Relaxed structures from a DFT study of the Cu vacancy on Al/Cu-terminated C2/m CuAl(20-1)

They can include metastable forms and reference structures, such as a clean host or a free molecule. Learned potentials proposed many of the starting structures, and made any amorphous part.

A slab (Al40Cu39), relaxed in r2SCAN with the first 35 atoms held:
79
Lattice="10.164 -5.9908 0 10.164 5.9908 0 0 0 23" pbc="T T F"
Cu 8.131 -3.924 6.5
Cu 12.197 -3.924 6.5
Cu 6.098 2.066 6.5
Cu 10.164 2.066 6.5
Cu 14.23 2.066 6.5
Al 4.066 -1.469 7.343
Al 8.131 -1.469 7.343
Al 12.197 -1.469 7.343
Al 16.262 -1.469 7.343
Al 10.164 4.522 7.343
Al 10.164 -4.449 7.852
Al 4.066 1.542 7.852
Al 8.131 1.542 7.852
Al 12.197 1.542 7.852
Al 16.262 1.542 7.852
Cu 2.033 0.058 8.049
Cu 6.098 0.058 8.049
Cu 10.164 0.058 8.049
Cu 14.23 0.058 8.049
Cu 18.295 0.058 8.049
Cu 8.131 -3.479 9.004
Cu 12.197 -3.479 9.004
Cu 6.098 2.512 9.004
Cu 10.164 2.512 9.004
Cu 14.23 2.512 9.004
Al 6.098 -1.962 9.31
Al 10.164 -1.962 9.31
Al 14.23 -1.962 9.31
Al 8.131 4.029 9.31
Al 12.197 4.029 9.31
Cu 4.066 -0.445 9.616
Cu 8.131 -0.445 9.616
Cu 12.197 -0.445 9.616
Cu 16.262 -0.445 9.616
Cu 10.164 5.545 9.616
Cu 10.17 -4.025 10.557
Cu 4.066 1.959 10.564
Cu 8.125 1.966 10.556
Cu 12.202 1.98 10.574
Cu 16.257 1.98 10.574
Al 2.054 0.49 10.845
Al 6.077 0.49 10.845
Al 10.168 0.51 10.794
Al 14.23 0.506 10.8
Al 18.292 0.51 10.794
Al 8.118 -2.491 11.285
Al 12.192 -2.484 11.267
Al 6.104 3.507 11.267
Al 10.177 3.5 11.285
Al 14.23 3.557 11.267
Cu 8.146 -0.066 12.085
Cu 12.187 -0.049 12.098
Cu 16.272 -0.05 12.098
Cu 10.149 5.925 12.085
Cu 4.066 0.045 12.31
Al 14.23 -3.455 13.038
Al 6.098 -3.518 13.111
Al 10.129 -3.498 13.057
Al 8.166 2.492 13.057
Al 12.197 2.473 13.111
Al 2.046 -0.763 13.54
Al 6.085 -0.763 13.54
Al 14.23 -0.7 13.513
Cu 4.066 -2.149 13.616
Cu 12.201 -2.098 13.638
Cu 16.258 -2.098 13.638
Al 10.154 -0.743 13.582
Al 18.305 -0.743 13.582
Cu 8.124 -2.107 13.656
Cu 10.171 3.884 13.656
Cu 10.196 -5.627 14.468
Cu 8.099 0.363 14.468
Cu 12.19 0.371 14.488
Cu 16.269 0.37 14.488
Al 12.2 -4.288 14.629
Al 6.095 1.702 14.629
Al 8.15 -4.265 14.78
Al 10.145 1.726 14.78
Al 14.229 1.724 14.791

A slab (Al40Cu39), relaxed in r2SCAN with the first 35 atoms held:
79
Lattice="10.164 -5.9908 0 10.164 5.9908 0 0 0 23" pbc="T T F"
Cu 8.131 -3.924 6.5
Cu 12.197 -3.924 6.5
Cu 6.098 2.066 6.5
Cu 10.164 2.066 6.5
Cu 14.23 2.066 6.5
Al 4.066 -1.469 7.343
Al 8.131 -1.469 7.343
Al 12.197 -1.469 7.343
Al 16.262 -1.469 7.343
Al 10.164 4.522 7.343
Al 10.164 -4.449 7.852
Al 4.066 1.542 7.852
Al 8.131 1.542 7.852
Al 12.197 1.542 7.852
Al 16.262 1.542 7.852
Cu 2.033 0.058 8.049
Cu 6.098 0.058 8.049
Cu 10.164 0.058 8.049
Cu 14.23 0.058 8.049
Cu 18.295 0.058 8.049
Cu 8.131 -3.479 9.004
Cu 12.197 -3.479 9.004
Cu 6.098 2.512 9.004
Cu 10.164 2.512 9.004
Cu 14.23 2.512 9.004
Al 6.098 -1.962 9.31
Al 10.164 -1.962 9.31
Al 14.23 -1.962 9.31
Al 8.131 4.029 9.31
Al 12.197 4.029 9.31
Cu 4.066 -0.445 9.616
Cu 8.131 -0.445 9.616
Cu 12.197 -0.445 9.616
Cu 16.262 -0.445 9.616
Cu 10.164 5.545 9.616
Cu 10.17 -4.015 10.584
Cu 4.059 1.975 10.568
Cu 8.127 1.983 10.593
Cu 12.202 1.987 10.553
Cu 16.256 1.987 10.592
Al 2.037 0.501 10.797
Al 6.097 0.506 10.788
Al 10.168 0.509 10.78
Al 14.228 0.511 10.792
Al 18.283 0.512 10.791
Al 8.159 -2.506 11.296
Al 12.189 -2.485 11.286
Al 6.078 3.49 11.294
Al 10.167 3.508 11.282
Al 14.219 3.544 11.294
Cu 8.152 -0.066 12.079
Cu 16.245 -0.067 12.096
Cu 12.196 -0.001 12.089
Cu 10.135 5.949 12.084
Cu 4.076 0.013 12.163
Al 6.104 -3.495 13.11
Al 10.244 -3.538 13.134
Al 14.14 -3.548 13.11
Al 8.111 2.488 13.111
Al 12.184 2.498 13.084
Al 1.975 -0.7 13.409
Al 18.258 -0.758 13.544
Al 6.131 -0.74 13.486
Al 10.165 -0.706 13.531
Al 14.221 -0.715 13.542
Cu 12.193 -2.054 13.623
Cu 4.053 -2.062 13.683
Cu 8.155 -2.098 13.659
Cu 16.216 -2.117 13.665
Cu 10.146 3.893 13.657
Cu 10.106 -5.664 14.463
Cu 8.121 0.389 14.463
Cu 12.192 0.412 14.471
Cu 16.255 0.391 14.476
Al 8.137 -4.252 14.749
Al 3.968 0.209 14.799
Al 6.074 1.734 14.789
Al 10.157 1.752 14.787
Al 14.219 1.755 14.784

A slab (Al40Cu39), relaxed in r2SCAN with the first 35 atoms held:
79
Lattice="10.164 -5.9908 0 10.164 5.9908 0 0 0 23" pbc="T T F"
Cu 8.131 -3.924 6.5
Cu 12.197 -3.924 6.5
Cu 6.098 2.066 6.5
Cu 10.164 2.066 6.5
Cu 14.23 2.066 6.5
Al 4.066 -1.469 7.343
Al 8.131 -1.469 7.343
Al 12.197 -1.469 7.343
Al 16.262 -1.469 7.343
Al 10.164 4.522 7.343
Al 10.164 -4.449 7.852
Al 4.066 1.542 7.852
Al 8.131 1.542 7.852
Al 12.197 1.542 7.852
Al 16.262 1.542 7.852
Cu 2.033 0.058 8.049
Cu 6.098 0.058 8.049
Cu 10.164 0.058 8.049
Cu 14.23 0.058 8.049
Cu 18.295 0.058 8.049
Cu 8.131 -3.479 9.004
Cu 12.197 -3.479 9.004
Cu 6.098 2.512 9.004
Cu 10.164 2.512 9.004
Cu 14.23 2.512 9.004
Al 6.098 -1.962 9.31
Al 10.164 -1.962 9.31
Al 14.23 -1.962 9.31
Al 8.131 4.029 9.31
Al 12.197 4.029 9.31
Cu 4.066 -0.445 9.616
Cu 8.131 -0.445 9.616
Cu 12.197 -0.445 9.616
Cu 16.262 -0.445 9.616
Cu 10.164 5.545 9.616
Cu 10.179 -4.006 10.589
Cu 4.05 1.985 10.589
Cu 8.137 1.987 10.588
Cu 12.197 1.973 10.557
Cu 16.256 1.987 10.588
Al 2.033 0.503 10.796
Al 6.092 0.518 10.782
Al 10.167 0.505 10.782
Al 14.227 0.505 10.782
Al 18.302 0.518 10.782
Al 8.14 -2.495 11.289
Al 6.09 3.496 11.289
Al 10.184 3.509 11.295
Al 14.21 3.509 11.295
Al 12.197 -2.478 11.351
Cu 4.064 -0.053 12.094
Cu 8.114 -0.052 12.082
Cu 12.197 -0.06 12.088
Cu 16.28 -0.052 12.082
Cu 10.165 5.937 12.094
Al 10.143 -3.56 13.093
Al 14.251 -3.56 13.093
Al 6.088 -3.489 13.117
Al 8.142 2.502 13.117
Al 12.197 2.469 13.091
Al 2.033 -0.665 13.5
Al 10.141 -0.686 13.472
Al 14.253 -0.686 13.472
Al 6.111 -0.746 13.551
Al 18.283 -0.746 13.551
Cu 4.041 -2.09 13.676
Cu 8.143 -2.093 13.655
Cu 16.251 -2.093 13.655
Cu 10.188 3.901 13.676
Al 12.197 -2.193 14.103
Cu 10.107 -5.647 14.471
Cu 4.123 0.344 14.471
Cu 12.197 0.334 14.488
Cu 8.133 0.39 14.472
Cu 16.261 0.39 14.472
Al 8.113 -4.241 14.778
Al 6.117 1.75 14.778
Al 10.179 1.744 14.805
Al 14.215 1.745 14.805

A slab (Al40Cu39), relaxed in r2SCAN with the first 35 atoms held:
79
Lattice="10.164 -5.9908 0 10.164 5.9908 0 0 0 23" pbc="T T F"
Cu 8.131 -3.924 6.5
Cu 12.197 -3.924 6.5
Cu 6.098 2.066 6.5
Cu 10.164 2.066 6.5
Cu 14.23 2.066 6.5
Al 4.066 -1.469 7.343
Al 8.131 -1.469 7.343
Al 12.197 -1.469 7.343
Al 16.262 -1.469 7.343
Al 10.164 4.522 7.343
Al 10.164 -4.449 7.852
Al 4.066 1.542 7.852
Al 8.131 1.542 7.852
Al 12.197 1.542 7.852
Al 16.262 1.542 7.852
Cu 2.033 0.058 8.049
Cu 6.098 0.058 8.049
Cu 10.164 0.058 8.049
Cu 14.23 0.058 8.049
Cu 18.295 0.058 8.049
Cu 8.131 -3.479 9.004
Cu 12.197 -3.479 9.004
Cu 6.098 2.512 9.004
Cu 10.164 2.512 9.004
Cu 14.23 2.512 9.004
Al 6.098 -1.962 9.31
Al 10.164 -1.962 9.31
Al 14.23 -1.962 9.31
Al 8.131 4.029 9.31
Al 12.197 4.029 9.31
Cu 4.066 -0.445 9.616
Cu 8.131 -0.445 9.616
Cu 12.197 -0.445 9.616
Cu 16.262 -0.445 9.616
Cu 10.164 5.545 9.616
Cu 4.057 1.957 10.528
Cu 10.18 -3.999 10.601
Cu 8.134 1.981 10.583
Cu 12.192 1.972 10.565
Cu 16.254 1.994 10.585
Al 2.039 0.504 10.801
Al 6.084 0.503 10.813
Al 10.165 0.5 10.794
Al 14.222 0.511 10.765
Al 18.299 0.53 10.763
Al 8.127 -2.486 11.296
Al 12.206 -2.495 11.341
Al 6.096 3.508 11.272
Al 10.185 3.505 11.303
Al 14.211 3.516 11.273
Cu 8.116 -0.056 12.091
Cu 12.182 -0.083 12.103
Cu 16.284 -0.026 12.072
Cu 10.149 5.937 12.081
Cu 4.057 -0.062 12.178
Al 4.099 2.284 12.963
Al 6.063 -3.468 13.123
Al 10.112 -3.546 13.098
Al 8.137 2.493 13.088
Al 12.183 2.458 13.106
Al 2.035 -0.683 13.43
Al 14.248 -0.606 13.402
Al 10.1 -0.676 13.53
Al 18.288 -0.729 13.538
Cu 4.029 -2.113 13.629
Cu 16.279 -2.071 13.627
Al 6.026 -0.638 13.578
Cu 8.08 -2.068 13.665
Cu 10.187 3.904 13.688
Al 12.194 -2.214 14.081
Cu 10.111 -5.639 14.45
Cu 12.178 0.349 14.501
Cu 8.058 0.417 14.493
Cu 16.243 0.379 14.482
Al 8.093 -4.242 14.775
Al 10.13 1.748 14.828
Al 14.21 1.766 14.821
Al 6.137 1.834 14.885
Cu 14.409 -2.512 15.039

A slab (Al40Cu39), relaxed in r2SCAN with the first 35 atoms held:
79
Lattice="10.164 -5.9908 0 10.164 5.9908 0 0 0 23" pbc="T T F"
Cu 8.131 -3.924 6.5
Cu 12.197 -3.924 6.5
Cu 6.098 2.066 6.5
Cu 10.164 2.066 6.5
Cu 14.23 2.066 6.5
Al 4.066 -1.469 7.343
Al 8.131 -1.469 7.343
Al 12.197 -1.469 7.343
Al 16.262 -1.469 7.343
Al 10.164 4.522 7.343
Al 10.164 -4.449 7.852
Al 4.066 1.542 7.852
Al 8.131 1.542 7.852
Al 12.197 1.542 7.852
Al 16.262 1.542 7.852
Cu 2.033 0.058 8.049
Cu 6.098 0.058 8.049
Cu 10.164 0.058 8.049
Cu 14.23 0.058 8.049
Cu 18.295 0.058 8.049
Cu 8.131 -3.479 9.004
Cu 12.197 -3.479 9.004
Cu 6.098 2.512 9.004
Cu 10.164 2.512 9.004
Cu 14.23 2.512 9.004
Al 6.098 -1.962 9.31
Al 10.164 -1.962 9.31
Al 14.23 -1.962 9.31
Al 8.131 4.029 9.31
Al 12.197 4.029 9.31
Cu 4.066 -0.445 9.616
Cu 8.131 -0.445 9.616
Cu 12.197 -0.445 9.616
Cu 16.262 -0.445 9.616
Cu 10.164 5.545 9.616
Cu 10.177 -4.023 10.546
Cu 4.059 1.941 10.476
Cu 8.137 1.975 10.574
Cu 12.202 1.976 10.56
Cu 16.253 1.982 10.585
Al 2.038 0.491 10.83
Al 6.089 0.506 10.832
Al 10.171 0.508 10.786
Al 14.229 0.5 10.795
Al 18.288 0.522 10.79
Al 8.098 -2.474 11.273
Al 6.156 3.538 11.263
Al 10.178 3.493 11.287
Al 14.227 3.509 11.261
Al 12.193 -2.49 11.491
Cu 8.141 -0.058 12.087
Cu 12.195 -0.048 12.094
Cu 16.27 -0.043 12.105
Cu 10.126 5.9 12.066
Cu 4.072 -0.076 12.192
Al 4.243 2.296 12.86
Al 10.078 -3.548 13
Al 6.112 -3.503 13.123
Al 8.144 2.478 13.086
Al 12.2 2.501 13.082
Al 14.15 -0.795 13.447
Al 10.213 -0.774 13.451
Al 2.063 -0.696 13.502
Cu 4.076 -2.141 13.613
Al 6.073 -0.678 13.57
Al 18.327 -0.73 13.588
Cu 8.141 -2.095 13.658
Cu 16.269 -2.107 13.666
Cu 10.195 3.898 13.662
Cu 10.268 -5.537 14.443
Al 12.28 -4.058 14.549
Cu 16.246 0.335 14.482
Cu 8.118 0.362 14.479
Cu 12.191 0.416 14.461
Al 8.137 -4.272 14.788
Al 10.144 1.706 14.772
Al 14.234 1.7 14.752
Al 6.175 1.773 14.911
Cu 14.299 -2.771 15.023

A slab (Al40Cu39), relaxed in r2SCAN with the first 35 atoms held:
79
Lattice="10.164 -5.9908 0 10.164 5.9908 0 0 0 23" pbc="T T F"
Cu 8.131 -3.924 6.5
Cu 12.197 -3.924 6.5
Cu 6.098 2.066 6.5
Cu 10.164 2.066 6.5
Cu 14.23 2.066 6.5
Al 4.066 -1.469 7.343
Al 8.131 -1.469 7.343
Al 12.197 -1.469 7.343
Al 16.262 -1.469 7.343
Al 10.164 4.522 7.343
Al 10.164 -4.449 7.852
Al 4.066 1.542 7.852
Al 8.131 1.542 7.852
Al 12.197 1.542 7.852
Al 16.262 1.542 7.852
Cu 2.033 0.058 8.049
Cu 6.098 0.058 8.049
Cu 10.164 0.058 8.049
Cu 14.23 0.058 8.049
Cu 18.295 0.058 8.049
Cu 8.131 -3.479 9.004
Cu 12.197 -3.479 9.004
Cu 6.098 2.512 9.004
Cu 10.164 2.512 9.004
Cu 14.23 2.512 9.004
Al 6.098 -1.962 9.31
Al 10.164 -1.962 9.31
Al 14.23 -1.962 9.31
Al 8.131 4.029 9.31
Al 12.197 4.029 9.31
Cu 4.066 -0.445 9.616
Cu 8.131 -0.445 9.616
Cu 12.197 -0.445 9.616
Cu 16.262 -0.445 9.616
Cu 10.164 5.545 9.616
Cu 10.178 -4.043 10.566
Cu 12.183 1.948 10.566
Cu 4.031 1.967 10.555
Cu 8.166 1.967 10.555
Cu 16.262 1.984 10.595
Al 6.098 0.625 10.686
Al 14.237 0.484 10.816
Al 18.288 0.484 10.817
Al 2.048 0.469 10.854
Al 10.149 0.468 10.854
Al 8.263 -2.501 11.267
Al 12.178 -2.498 11.281
Al 6.098 3.512 11.267
Al 10.183 3.493 11.281
Al 14.098 3.489 11.267
Cu 12.205 -0.102 12.111
Cu 16.262 -0.102 12.124
Cu 10.156 5.889 12.111
Cu 4.075 0.03 12.269
Cu 8.122 0.03 12.27
Al 6.098 -1.368 12.375
Al 14.171 -3.53 13.046
Al 8.189 2.462 13.046
Al 10.106 -3.576 13.1
Al 12.255 2.415 13.101
Al 16.263 2.184 13.198
Cu 4.102 -2.216 13.649
Cu 8.095 -2.216 13.649
Al 2.069 -0.797 13.594
Al 10.128 -0.798 13.594
Al 14.245 -0.79 13.562
Al 18.28 -0.79 13.562
Cu 16.262 -2.298 13.663
Cu 12.183 -2.159 13.667
Cu 10.178 3.832 13.667
Al 6.098 0.913 13.856
Cu 10.17 -5.697 14.507
Cu 12.191 0.294 14.507
Cu 16.262 0.208 14.596
Al 12.127 -4.321 14.71
Al 10.232 1.668 14.708
Cu 6.099 -1.448 14.797
Al 8.141 -4.333 14.903
Al 14.22 1.657 14.902
